Relaxed structures: RbNaCdO2

The outermost plane of Rb on both faces of a (001) film of RbNaCdO2 was replaced by K, Cs or Tl. The film has 15 atoms in its cell. They relaxed, at the in-plane lattice that an earlier step gave it.

A (001) film of RbNaCdO2, about 7 Å thick (on the ordered crystal's own axes), relaxed in PBEsol:
15
Lattice="6.24 0.0004 0 -1.8011 5.9744 0 0 0 18.8921" pbc="T T F"
Rb 2.528 1.795 6.528
O 2.009 4.482 6.621
Na -0.048 3.747 7.114
Cd 3.523 5.708 7.092
O -0.028 1.51 7.618
O 4.804 4.535 8.722
Cd 0.993 0.451 9.446
Na 4.761 2.288 9.446
Rb 2.068 4.289 9.446
O 2.622 1.598 10.17
O -0.316 1.123 11.274
Na 3.777 0.496 11.778
Cd 1.129 2.486 11.8
O 1.866 4.29 12.271
Rb 4.588 4.568 12.364

A (001) film of RbNaCdO2, about 7 Å thick (on the ordered crystal's own axes), relaxed in r2SCAN:
15
Lattice="6.24 0.0004 0 -1.8011 5.9744 0 0 0 18.8921" pbc="T T F"
Rb 2.567 1.777 6.539
O 1.979 4.506 6.606
Na -0.043 3.719 7.101
Cd 3.548 5.678 7.081
O -0.049 1.513 7.63
O 4.819 4.527 8.711
Cd 0.969 0.469 9.446
Na 4.743 2.301 9.446
Rb 2.012 4.33 9.446
O 2.634 1.587 10.181
O -0.325 1.142 11.262
Na 3.806 0.5 11.791
Cd 1.165 2.47 11.811
O 1.835 4.311 12.287
Rb 4.617 4.537 12.353

A (001) film of RbNaCdO2, about 7 Å thick (on the ordered crystal's own axes), with K for the outermost Rb, relaxed in PBEsol:
15
Lattice="6.24 0.0004 0 -1.8011 5.9744 0 0 0 18.8349" pbc="T T F"
O 2.046 4.414 6.623
K 2.463 1.87 6.658
Na -0.06 3.749 7.075
Cd 3.51 5.71 7.062
O -0.01 1.496 7.576
O 4.811 4.524 8.721
Cd 1.008 0.44 9.417
Na 4.775 2.278 9.417
Rb 2.062 4.294 9.417
O 2.635 1.595 10.114
O -0.297 1.11 11.258
Na 3.772 0.508 11.76
Cd 1.124 2.498 11.773
O 1.942 4.274 12.211
K 4.498 4.609 12.177

A (001) film of RbNaCdO2, about 7 Å thick (on the ordered crystal's own axes), with K for the outermost Rb, relaxed in r2SCAN:
15
Lattice="6.24 0.0004 0 -1.8011 5.9744 0 0 0 18.8349" pbc="T T F"
O 2.024 4.427 6.61
K 2.495 1.86 6.674
Na -0.057 3.723 7.064
Cd 3.528 5.69 7.052
O -0.025 1.501 7.588
O 4.823 4.515 8.711
Cd 0.99 0.454 9.417
Na 4.761 2.288 9.417
Rb 2.014 4.329 9.417
O 2.646 1.586 10.124
O -0.306 1.123 11.247
Na 3.797 0.512 11.771
Cd 1.149 2.486 11.783
O 1.923 4.291 12.225
K 4.517 4.582 12.161

A (001) film of RbNaCdO2, about 7 Å thick (on the ordered crystal's own axes), with Cs for the outermost Rb, relaxed in PBEsol:
15
Lattice="6.24 0.0004 0 -1.8011 5.9744 0 0 0 18.8349" pbc="T T F"
Cs 2.543 1.747 6.261
O 1.992 4.518 6.561
Na -0.037 3.747 7.1
Cd 3.532 5.703 7.066
O -0.037 1.518 7.596
O 4.799 4.546 8.667
Cd 0.987 0.456 9.417
Na 4.747 2.299 9.417
Rb 2.085 4.276 9.417
O 2.61 1.6 10.168
O -0.326 1.129 11.239
Na 3.781 0.486 11.735
Cd 1.137 2.479 11.768
O 1.826 4.295 12.274
Cs 4.639 4.568 12.574

A (001) film of RbNaCdO2, about 7 Å thick (on the ordered crystal's own axes), with Cs for the outermost Rb, relaxed in r2SCAN:
15
Lattice="6.24 0.0004 0 -1.8011 5.9744 0 0 0 18.8349" pbc="T T F"
Cs 2.584 1.722 6.243
O 1.953 4.56 6.54
Na -0.028 3.715 7.09
Cd 3.563 5.666 7.055
O -0.062 1.519 7.608
O 4.816 4.536 8.655
Cd 0.961 0.475 9.417
Na 4.728 2.313 9.417
Rb 2.027 4.319 9.417
O 2.625 1.587 10.18
O -0.333 1.153 11.227
Na 3.814 0.487 11.744
Cd 1.181 2.46 11.779
O 1.776 4.32 12.295
Cs 4.674 4.536 12.591

A (001) film of RbNaCdO2, about 7 Å thick (on the ordered crystal's own axes), with Tl for the outermost Rb, relaxed in PBEsol:
15
Lattice="6.24 0.0004 0 -1.8011 5.9744 0 0 0 18.8349" pbc="T T F"
O 2.135 4.054 6.758
Tl 2.429 1.811 6.9
Na -0.126 3.65 6.937
Cd 3.52 5.548 7.095
O -0.064 1.442 7.533
O -1.363 4.556 8.671
Cd 0.872 0.541 9.417
Na 4.618 2.395 9.417
Rb 1.669 4.585 9.417
O 2.623 1.522 10.164
O -0.261 1.178 11.302
Cd 1.282 2.535 11.74
Na 3.848 0.6 11.898
Tl 4.545 4.659 11.935
O 2.312 4.292 12.077

A (001) film of RbNaCdO2, about 7 Å thick (on the ordered crystal's own axes), with Tl for the outermost Rb, relaxed in r2SCAN:
15
Lattice="6.24 0.0004 0 -1.8011 5.9744 0 0 0 18.8349" pbc="T T F"
O 2.128 4.064 6.722
Tl 2.419 1.823 6.802
Na -0.127 3.655 6.951
Cd 3.525 5.56 7.069
O -0.061 1.456 7.54
O 4.858 4.551 8.659
Cd 0.889 0.529 9.417
Na 4.627 2.388 9.417
Rb 1.725 4.543 9.417
O 2.622 1.542 10.176
O -0.274 1.17 11.294
Cd 1.272 2.527 11.766
Na 3.843 0.599 11.884
Tl 4.531 4.664 12.033
O 2.301 4.297 12.113
